Relaxed structures: monolayer BiOCl on PdBi2

The learned potential PET-MAD placed the sheet on the contact. DFT then relaxed the sheet and the contact's outer planes.

The sheet on a slab of the contact (Bi72Cl20O20Pd26), relaxed in r2SCAN+rVV10:
138
Lattice="3.8515 11.5544 0 -11.5544 3.8515 0 0 0 32.6952" pbc="T T F"
Bi 0.296 2.37 7.068
Bi -4.444 2.963 7.068
Bi -9.184 3.555 7.068
Bi -1.778 5.037 7.068
Bi -6.518 5.629 7.068
Bi 0.889 7.11 7.068
Bi -3.851 7.703 7.068
Bi -8.592 8.296 7.068
Bi -1.185 9.777 7.068
Bi -5.925 10.369 7.068
Bi 1.481 11.851 7.068
Bi -3.259 12.443 7.068
Bi -7.999 13.036 7.068
Pd 0 0 8.821
Pd -2.074 2.666 8.821
Pd -6.814 3.259 8.821
Pd 0.593 4.74 8.821
Pd -4.148 5.333 8.821
Pd -8.888 5.925 8.821
Pd -1.481 7.407 8.821
Pd -6.222 7.999 8.821
Pd 1.185 9.48 8.821
Pd -3.555 10.073 8.821
Pd -8.296 10.666 8.821
Pd -0.889 12.147 8.821
Pd -5.629 12.739 8.821
Bi 0.296 2.37 10.56
Bi -4.444 2.963 10.56
Bi -9.184 3.555 10.56
Bi -1.778 5.037 10.56
Bi -6.518 5.629 10.56
Bi 0.889 7.11 10.56
Bi -3.851 7.703 10.56
Bi -8.592 8.296 10.56
Bi -1.185 9.777 10.56
Bi -5.925 10.369 10.56
Bi 1.481 11.851 10.56
Bi -3.259 12.443 10.56
Bi -7.999 13.036 10.56
Bi -2.068 2.669 13.518
Bi -6.805 3.253 13.509
Bi -11.541 3.848 13.519
Bi 0.604 4.738 13.516
Bi -4.134 5.331 13.515
Bi -8.876 5.929 13.519
Bi -1.472 7.411 13.515
Bi -6.212 7.987 13.515
Bi 1.189 9.478 13.518
Bi -3.554 10.071 13.517
Bi -8.29 10.667 13.511
Bi -0.875 12.149 13.515
Bi -5.617 12.733 13.521
Pd -3.842 7.699 15.249
Pd 0.304 2.367 15.253
Pd -4.444 2.961 15.25
Pd -9.165 3.554 15.253
Pd -1.766 5.05 15.256
Pd -6.496 5.613 15.255
Pd 0.899 7.104 15.25
Pd -8.583 8.307 15.251
Pd -1.192 9.778 15.255
Pd -5.926 10.347 15.255
Pd 1.496 11.855 15.253
Pd -3.237 12.444 15.251
Pd -7.999 13.03 15.252
Bi -2.065 2.683 16.994
Bi -6.807 3.265 17.014
Bi 0.589 4.735 17.007
Bi -4.131 5.322 17.01
Bi -8.861 5.927 16.99
Bi -1.465 7.409 17.01
Bi -6.224 7.983 17.008
Bi 1.176 9.483 16.992
Bi -3.552 10.078 17.006
Bi -8.274 10.668 17.011
Bi -0.872 12.131 17.007
Bi -5.619 12.719 16.986
Bi -7.69 15.399 17.002
Cl -1.858 1.771 20.411
Cl -9.588 5.644 20.418
Cl -1.86 5.633 20.367
Cl -5.735 5.653 20.374
Cl -9.56 9.499 20.389
Cl -5.711 9.524 20.376
Cl -1.843 9.505 20.37
Cl 2.019 9.5 20.416
Cl -5.714 13.378 20.424
Cl -1.865 13.358 20.39
Bi -7.638 3.726 21.807
Bi -3.788 3.726 21.796
Bi 0.064 3.724 21.804
Bi -7.637 7.578 21.8
Bi -3.786 7.577 21.79
Bi 0.065 7.574 21.798
Bi -7.636 11.427 21.807
Bi -3.785 11.427 21.801
Bi 0.065 11.426 21.804
Bi -7.638 15.279 21.816
O -3.788 5.653 23.044
O -5.708 7.579 23.046
O -1.863 7.574 23.044
O -3.783 9.499 23.047
O -3.789 1.799 23.055
O 0.062 1.803 23.07
O -9.56 3.727 23.073
O -5.71 3.728 23.056
O -1.867 3.724 23.055
O -7.638 5.657 23.06
O 0.063 5.651 23.055
O -9.564 7.578 23.058
O 1.99 7.573 23.058
O -7.635 9.5 23.058
O 0.066 9.496 23.056
O -5.706 11.428 23.06
O -1.86 11.426 23.056
O 1.986 11.424 23.07
O -7.635 13.349 23.073
O -3.783 13.354 23.061
Bi -1.864 1.8 24.331
Bi -9.564 5.653 24.333
Bi -5.711 5.653 24.323
Bi -1.863 5.651 24.322
Bi -9.564 9.501 24.328
Bi -5.709 9.501 24.324
Bi -1.86 9.499 24.323
Bi 1.99 9.499 24.332
Bi -5.709 13.353 24.334
Bi -1.86 13.354 24.327
Cl -7.63 3.73 25.714
Cl -3.789 3.731 25.71
Cl 0.059 3.732 25.713
Cl -7.632 7.58 25.711
Cl -3.784 7.576 25.706
Cl 0.058 7.571 25.71
Cl -7.634 11.42 25.714
Cl -3.78 11.421 25.711
Cl 0.059 11.424 25.713
Cl -7.64 15.28 25.718
